Relaxed structures from a DFT study of W(CO)6 adsorbed on Si0.5Ge0.5(100)-(2×1), with one Cl on each dimer atom

They can include metastable forms and reference structures, such as a clean host or a free molecule. Learned potentials proposed many of the starting structures, and made any amorphous part.

A slab (C6Cl8Ge28H16O6Si28W), relaxed in r2SCAN+rVV10 with the first 32 atoms held:
93
Lattice="11.0667 0 0 0 11.0667 0 0 0 32" pbc="T T F"
H 3.596 0.844 5.008
H 9.13 0.837 5.006
H 4.705 1.918 5.013
H 10.255 1.961 5.027
H 0.814 3.579 5.035
H 6.37 3.603 5.013
H 1.926 4.693 5.019
H 7.489 4.716 5.039
H 9.122 6.337 5.039
H 3.593 6.367 5
H 4.722 7.495 5.027
H 10.248 7.492 5.04
H 0.82 9.111 5.042
H 6.348 9.117 5.04
H 1.931 10.231 5.012
H 7.464 10.232 5.009
Ge 2.767 0 5.954
Ge 8.3 0 5.954
Si 0 2.767 5.954
Ge 5.533 2.767 5.954
Ge 2.767 5.533 5.954
Si 8.3 5.533 5.954
Si 0 8.3 5.954
Si 5.533 8.3 5.954
Si 1.383 1.383 7.337
Ge 6.917 1.383 7.337
Si 4.15 4.15 7.337
Ge 9.683 4.15 7.337
Si 1.383 6.917 7.337
Si 6.917 6.917 7.337
Ge 4.15 9.683 7.337
Ge 9.683 9.683 7.337
Si 2.725 2.81 8.669
Si 0.053 5.513 8.698
Ge 5.53 5.533 8.717
Ge 2.753 8.275 8.735
Si 8.263 8.298 8.682
Si 5.543 11.053 8.71
Ge 0.005 0.038 8.757
Ge 8.326 2.747 8.78
Ge 4.113 1.394 9.991
Ge 9.672 6.897 9.989
Si 1.38 4.139 10.13
Si 6.925 4.164 10.064
Si 1.401 9.69 10.063
Ge 6.897 9.657 10.145
Si 9.721 1.407 10.203
Ge 4.148 6.908 10.217
Ge 5.517 2.795 11.391
Si 8.28 5.54 11.36
Ge 0.007 8.301 11.388
Si 2.769 11.055 11.365
Si 0.045 2.774 11.551
Ge 2.728 5.491 11.646
Si 5.525 8.296 11.615
Ge 8.337 11.06 11.576
Si 1.437 1.302 12.808
Ge 9.66 4.23 12.84
Si 6.964 6.844 12.825
Si 4.1 9.761 12.832
Ge 6.841 1.403 12.889
Si 9.765 9.639 12.859
Ge 4.219 4.103 13.018
Ge 1.294 6.96 13.003
Si 5.051 0.416 14.104
Ge 3.287 2.122 14.12
Ge 7.793 3.283 14.103
Si 6.11 5.077 14.132
Ge 8.782 7.819 14.059
Ge 2.228 8.939 14.103
Si 0.444 10.638 14.056
Si 10.477 6.052 14.155
O 2.748 5.53 15.601
Cl 10.962 0.086 15.958
Cl 5.579 10.989 16.015
Cl 8.28 2.759 16.142
Cl 10.656 5.536 16.131
Cl 5.907 5.628 16.097
Cl 8.252 8.396 16.074
Cl 2.717 2.333 16.199
Cl 2.75 8.731 16.197
C 2.754 5.532 16.751
O 0.508 3.271 18.783
O 5.046 3.291 18.779
C 1.319 4.076 18.785
C 4.228 4.088 18.777
W 2.766 5.528 18.786
C 1.308 6.971 18.814
C 4.206 6.988 18.783
O 0.494 7.772 18.838
O 5.01 7.801 18.779
C 2.779 5.513 20.84
O 2.785 5.501 21.982

A slab (C6Cl8Ge28H16O6Si28W), relaxed in r2SCAN+rVV10 with the first 32 atoms held:
93
Lattice="11.0667 0 0 0 11.0667 0 0 0 32" pbc="T T F"
H 3.596 0.844 5.008
H 9.13 0.837 5.006
H 4.705 1.918 5.013
H 10.255 1.961 5.027
H 0.814 3.579 5.035
H 6.37 3.603 5.013
H 1.926 4.693 5.019
H 7.489 4.716 5.039
H 9.122 6.337 5.039
H 3.593 6.367 5
H 4.722 7.495 5.027
H 10.248 7.492 5.04
H 0.82 9.111 5.042
H 6.348 9.117 5.04
H 1.931 10.231 5.012
H 7.464 10.232 5.009
Ge 2.767 0 5.954
Ge 8.3 0 5.954
Si 0 2.767 5.954
Ge 5.533 2.767 5.954
Ge 2.767 5.533 5.954
Si 8.3 5.533 5.954
Si 0 8.3 5.954
Si 5.533 8.3 5.954
Si 1.383 1.383 7.337
Ge 6.917 1.383 7.337
Si 4.15 4.15 7.337
Ge 9.683 4.15 7.337
Si 1.383 6.917 7.337
Si 6.917 6.917 7.337
Ge 4.15 9.683 7.337
Ge 9.683 9.683 7.337
Si 2.719 2.803 8.668
Si 0.047 5.506 8.698
Ge 5.543 5.529 8.716
Ge 2.749 8.287 8.735
Si 8.262 8.295 8.681
Si 5.541 11.05 8.71
Ge 0.002 0.05 8.757
Ge 8.339 2.743 8.78
Ge 4.099 1.38 9.989
Ge 9.658 6.883 9.989
Si 1.351 4.108 10.129
Si 6.951 4.164 10.063
Si 1.4 9.715 10.062
Ge 6.912 9.669 10.143
Si 9.731 1.415 10.224
Ge 4.158 6.915 10.194
Ge 5.537 2.772 11.345
Ge 11.053 8.32 11.345
Si 2.751 0.005 11.403
Si 8.296 5.524 11.399
Ge 8.351 0.002 11.593
Si 0.036 2.763 11.624
Ge 2.72 5.477 11.569
Si 5.539 8.304 11.593
Si 6.956 6.853 12.818
Si 4.118 9.756 12.813
Si 1.431 1.292 12.916
Ge 6.842 1.417 12.894
Ge 4.213 4.091 12.905
Ge 9.656 4.229 12.948
Ge 1.292 6.953 12.885
Si 9.776 9.631 12.87
Si 5.055 0.408 14.096
Ge 3.343 2.161 14.118
Ge 7.692 3.338 14.132
Si 6.001 5.124 14.096
Ge 8.775 7.812 14.058
Ge 2.292 8.834 14.058
Si 0.504 10.524 14.091
Si 10.535 6.11 14.154
O 11.051 2.789 15.594
Cl 5.521 5.678 16.003
Cl 5.537 10.93 16.004
Cl 11.019 5.916 16.136
Cl 2.831 8.35 16.093
Cl 8.198 8.331 16.075
Cl 0.006 10.733 16.071
Cl 3.134 2.683 16.21
Cl 7.884 2.821 16.228
C 11.049 2.778 16.743
O 8.787 0.511 18.743
O 2.205 0.468 18.811
C 1.415 1.292 18.789
C 9.593 1.32 18.761
W 11.05 2.762 18.779
C 1.447 4.199 18.771
C 9.613 4.227 18.807
O 2.26 5.001 18.756
O 8.816 5.044 18.834
C 11.056 2.743 20.834
O 11.061 2.728 21.975
